Relaxed structures from a DFT study of these cases:
- Al in place of one Si atom in the top plane of the Si-terminated tetragonal WSi2(112) surface
- Al in place of one Si atom 0.5 Å below the Si-terminated tetragonal WSi2(112) surface
- Al in place of one Si atom 2.5 Å below the Si-terminated tetragonal WSi2(112) surface
- Al in place of one Si atom 4.4 Å below the Si-terminated tetragonal WSi2(112) surface

They can include metastable forms, forms that only their symmetry keeps from distorting, and reference structures, such as a clean host or a free molecule. Many lattices were held, and may come from another functional. Learned potentials proposed many of the starting structures, and made any amorphous part.

A slab (1 Al, 47 Si and 20 W atoms), relaxed in rev-vdW-DF2 with the first 20 atoms held:
68
Lattice="9.1245 0 0 -4.5622 9.0855 0 0 0 24" pbc="T T F"
Si 2.281 3.577 5.5
Si 6.843 3.577 5.5
Si -2.281 8.12 5.5
Si 2.281 8.12 5.5
Si 0 2.423 6.17
Si 4.562 2.423 6.17
Si 0 6.966 6.17
Si 4.562 6.966 6.17
W 2.281 1.302 6.821
W 6.843 1.302 6.821
W -2.281 5.844 6.821
W 2.281 5.844 6.821
Si 0 0.18 7.473
Si 4.562 0.18 7.473
Si 0 4.723 7.473
Si 4.562 4.723 7.473
Si 2.281 3.569 8.143
Si 6.843 3.569 8.143
Si -2.281 8.111 8.143
Si 2.281 8.111 8.143
W -0.001 2.439 8.811
W 4.564 2.439 8.811
W 0 6.979 8.811
W 4.562 6.979 8.811
Si 2.281 1.303 9.419
Si 6.843 1.302 9.419
Si -2.282 5.842 9.418
Si 2.281 5.843 9.419
Si 0.002 0.158 10.111
Si 4.564 0.158 10.112
Si 0.001 4.699 10.113
Si 4.565 4.698 10.113
W -2.281 8.111 10.75
W 2.281 3.571 10.756
W 6.844 3.568 10.77
W 2.282 8.111 10.757
Si 0 2.448 11.471
Si 4.562 2.448 11.472
Si 0.002 6.988 11.464
Si 4.562 6.986 11.463
Si 2.282 1.295 12.097
Si 6.845 1.293 12.101
Si -2.279 5.841 12.095
Si 2.283 5.835 12.101
W 0.009 0.159 12.725
W 4.556 0.161 12.724
W 0.007 4.704 12.739
W 4.559 4.704 12.739
Si 2.286 3.544 13.34
Si -2.278 8.096 13.339
Si 2.284 8.089 13.344
Si 6.844 3.556 13.358
Si -0.013 2.458 14.288
Si 4.577 2.461 14.298
Si -0.003 7.014 14.252
Si 4.56 7.011 14.253
W 6.848 1.215 14.646
W -2.275 5.849 14.639
W 2.285 1.267 14.661
W 2.285 5.807 14.662
Si -0.013 0.174 15.346
Si 4.545 0.174 15.344
Si -0.012 4.746 15.366
Si 4.567 4.744 15.368
Si 2.227 3.489 15.835
Si 2.177 8.021 15.849
Al 6.821 3.459 15.934
Si -2.382 8.039 15.85

A slab (1 Al, 47 Si and 20 W atoms), relaxed in rev-vdW-DF2 with the first 20 atoms held:
68
Lattice="9.1245 0 0 -4.5622 9.0855 0 0 0 24" pbc="T T F"
Si 2.281 3.577 5.5
Si 6.843 3.577 5.5
Si -2.281 8.12 5.5
Si 2.281 8.12 5.5
Si 0 2.423 6.17
Si 4.562 2.423 6.17
Si 0 6.966 6.17
Si 4.562 6.966 6.17
W 2.281 1.302 6.821
W 6.843 1.302 6.821
W -2.281 5.844 6.821
W 2.281 5.844 6.821
Si 0 0.18 7.473
Si 4.562 0.18 7.473
Si 0 4.723 7.473
Si 4.562 4.723 7.473
Si 2.281 3.569 8.143
Si 6.843 3.569 8.143
Si -2.281 8.111 8.143
Si 2.281 8.111 8.143
W 0 2.434 8.812
W 4.562 2.436 8.814
W 0 6.98 8.811
W 4.562 6.982 8.811
Si 2.279 1.299 9.418
Si 6.845 1.299 9.418
Si -2.281 5.844 9.416
Si 2.28 5.844 9.416
Si 0.002 0.156 10.13
Si 4.564 0.153 10.11
Si 0.002 4.697 10.109
Si 4.564 4.7 10.111
W 2.285 3.569 10.757
W 6.841 3.568 10.757
W -2.277 8.111 10.762
W 2.278 8.112 10.762
Si 0.001 2.439 11.462
Si 4.563 2.442 11.462
Si -0.001 6.988 11.462
Si 4.562 6.989 11.456
Si 2.283 1.296 12.097
Si 6.845 1.297 12.097
Si -2.276 5.838 12.094
Si 2.278 5.838 12.093
W 0.003 0.159 12.741
W 4.565 0.155 12.746
W 0.001 4.694 12.723
W 4.563 4.715 12.729
Si 2.285 3.55 13.345
Si 6.847 3.55 13.347
Si -2.29 8.106 13.355
Si 2.293 8.106 13.354
Si 0.003 6.977 14.222
Si 4.566 6.969 14.206
Si -0.005 2.434 14.266
Si 4.559 2.474 14.252
W 2.329 1.285 14.645
W 6.803 1.285 14.645
W -2.268 5.802 14.654
W 2.275 5.803 14.652
Si -0.017 4.711 15.34
Si 4.541 4.729 15.35
Si 4.564 0.15 15.37
Al 0.001 0.191 15.534
Si -2.264 8.039 15.829
Si 2.256 8.039 15.826
Si 2.179 3.489 15.853
Si 6.707 3.49 15.858

A slab (1 Al, 47 Si and 20 W atoms), relaxed in rev-vdW-DF2 with the first 20 atoms held:
68
Lattice="9.1245 0 0 -4.5622 9.0855 0 0 0 24" pbc="T T F"
Si 2.281 3.577 5.5
Si 6.843 3.577 5.5
Si -2.281 8.12 5.5
Si 2.281 8.12 5.5
Si 0 2.423 6.17
Si 4.562 2.423 6.17
Si 0 6.966 6.17
Si 4.562 6.966 6.17
W 2.281 1.302 6.821
W 6.843 1.302 6.821
W -2.281 5.844 6.821
W 2.281 5.844 6.821
Si 0 0.18 7.473
Si 4.562 0.18 7.473
Si 0 4.723 7.473
Si 4.562 4.723 7.473
Si 2.281 3.569 8.143
Si 6.843 3.569 8.143
Si -2.281 8.111 8.143
Si 2.281 8.111 8.143
W 0.003 2.435 8.809
W 4.559 2.436 8.809
W 0.001 6.982 8.808
W 4.561 6.982 8.808
Si 2.281 1.3 9.421
Si 6.843 1.298 9.418
Si -2.282 5.842 9.421
Si 2.281 5.844 9.419
Si 0.002 0.159 10.113
Si 4.564 0.159 10.113
Si 0.003 4.701 10.11
Si 4.563 4.701 10.11
W 6.843 3.568 10.727
W 2.281 3.563 10.754
W -2.281 8.105 10.759
W 2.281 8.116 10.759
Si -0.013 2.455 11.477
Si 4.581 2.456 11.478
Si -0.003 6.987 11.459
Si 4.568 6.987 11.46
Si 2.281 1.295 12.094
Si 6.843 1.281 12.112
Si -2.281 5.807 12.121
Si 2.281 5.842 12.098
W 0.006 0.156 12.736
W 4.556 0.159 12.736
W 0.04 4.728 12.721
W 4.523 4.727 12.725
Si 2.287 3.549 13.346
Si -2.278 8.085 13.346
Al 6.861 3.519 13.355
Si 2.284 8.086 13.352
Si -0.021 2.439 14.249
Si 4.547 2.449 14.241
Si -0.01 7.004 14.243
Si 4.546 7.005 14.236
W 6.846 1.215 14.697
W 2.287 1.262 14.658
W -2.28 5.829 14.687
W 2.284 5.802 14.671
Si -0.068 4.74 15.346
Si -0.025 0.181 15.365
Si 4.517 0.181 15.36
Si 4.522 4.756 15.355
Si 6.511 3.445 15.845
Si 1.969 3.465 15.836
Si -2.485 8.018 15.852
Si 2.06 7.995 15.858

A slab (1 Al, 47 Si and 20 W atoms), relaxed in rev-vdW-DF2 with the first 20 atoms held:
68
Lattice="9.1245 0 0 -4.5622 9.0855 0 0 0 24" pbc="T T F"
Si 2.281 3.577 5.5
Si 6.843 3.577 5.5
Si -2.281 8.12 5.5
Si 2.281 8.12 5.5
Si 0 2.423 6.17
Si 4.562 2.423 6.17
Si 0 6.966 6.17
Si 4.562 6.966 6.17
W 2.281 1.302 6.821
W 6.843 1.302 6.821
W -2.281 5.844 6.821
W 2.281 5.844 6.821
Si 0 0.18 7.473
Si 4.562 0.18 7.473
Si 0 4.723 7.473
Si 4.562 4.723 7.473
Si 2.281 3.569 8.143
Si 6.843 3.569 8.143
Si -2.281 8.111 8.143
Si 2.281 8.111 8.143
W 0 2.431 8.801
W 4.562 2.441 8.768
W -0.001 6.984 8.808
W 4.562 6.973 8.812
Si 2.293 1.308 9.428
Si 6.831 1.308 9.428
Si -2.284 5.842 9.419
Si 2.283 5.842 9.418
Si 0.002 0.158 10.109
Si 4.564 0.161 10.124
Si 0.001 4.701 10.11
Si 4.564 4.669 10.132
W 2.247 3.586 10.751
W 6.877 3.587 10.75
W -2.285 8.109 10.758
W 2.284 8.109 10.757
Si 0.001 2.44 11.464
Al 4.564 2.429 11.488
Si 0.001 6.979 11.456
Si 4.563 6.987 11.455
Si 2.287 1.288 12.104
Si 6.836 1.287 12.103
Si -2.278 5.84 12.1
Si 2.275 5.84 12.1
W 0 0.161 12.741
W -0.001 4.702 12.748
W 4.561 0.121 12.764
W 4.56 4.753 12.769
Si 2.299 3.546 13.331
Si 6.833 3.547 13.329
Si -2.279 8.088 13.347
Si 2.289 8.088 13.347
Si -0.016 2.463 14.24
Si 4.545 2.454 14.237
Si -0.018 6.996 14.247
Si 4.544 6.991 14.228
W 2.279 1.256 14.669
W 6.852 1.254 14.668
W -2.277 5.795 14.67
W 2.283 5.798 14.669
Si -0.041 0.198 15.368
Si 4.519 0.195 15.387
Si -0.039 4.732 15.372
Si 4.521 4.734 15.389
Si 2.045 3.461 15.83
Si 6.597 3.456 15.827
Si -2.55 7.995 15.834
Si 2.028 8.002 15.838
